Relaxed structures: MoSeS on HfNCl

In the stack, the two sheets are strained by up to about 3% to share a cell.

The stack (Cl14Hf14Mo9N14S9Se9), relaxed in r2SCAN+rVV10:
69
Lattice="9.5756 0 0 -4.7878 8.2927 0 0 0 26.7598" pbc="T T F"
Cl 2.052 0.395 7.034
Cl 8.208 1.58 7.034
Cl 4.788 2.764 7.034
Cl 1.368 3.948 7.032
Cl -2.053 5.134 7.032
Cl 4.104 6.318 7.034
Cl 0.684 7.504 7.032
Hf 0 0 8.823
Hf 6.156 1.185 8.823
Hf 2.736 2.37 8.823
Hf -0.684 3.554 8.823
Hf 5.472 4.739 8.822
Hf 2.052 5.923 8.823
Hf -1.368 7.108 8.823
N 4.104 0.79 9.253
N 0.684 1.974 9.254
N 6.84 3.159 9.253
N 3.42 4.344 9.253
N 0 5.529 9.253
N -3.42 6.714 9.254
N 2.736 7.898 9.254
N 0 0 10.961
N 6.156 1.186 10.96
N 2.737 2.37 10.96
N -0.685 3.554 10.961
N 5.471 4.738 10.959
N 2.052 5.922 10.96
N -1.368 7.109 10.96
Hf 4.104 0.791 11.391
Hf 0.684 1.975 11.392
Hf 6.839 3.159 11.392
Hf 3.42 4.344 11.392
Hf 0 5.528 11.39
Hf -3.42 6.713 11.391
Hf 2.736 7.898 11.391
Cl 2.052 0.401 13.175
Cl 8.209 1.578 13.178
Cl 4.791 2.766 13.179
Cl 1.365 3.941 13.172
Cl -2.061 5.138 13.169
Cl 4.104 6.315 13.177
Cl 0.69 7.503 13.161
S 0.313 2.013 16.522
S 3.5 2.011 16.524
S 6.69 2.015 16.523
S -1.28 4.773 16.532
S 1.91 4.784 16.53
S 5.099 4.775 16.521
S -2.882 7.535 16.528
S 0.307 7.541 16.539
S 3.5 7.545 16.525
Mo 0.31 0.17 18.063
Mo 3.499 0.17 18.068
Mo 6.693 0.172 18.067
Mo -1.285 2.932 18.064
Mo 1.906 2.935 18.064
Mo 5.096 2.934 18.064
Mo -2.881 5.696 18.066
Mo 0.311 5.698 18.07
Mo 3.504 5.7 18.064
Se 0.311 2.012 19.776
Se 3.5 2.013 19.776
Se 6.693 2.013 19.777
Se -1.285 4.776 19.778
Se 1.908 4.777 19.778
Se 5.097 4.777 19.776
Se -2.883 7.541 19.777
Se 0.31 7.542 19.78
Se 3.503 7.541 19.776
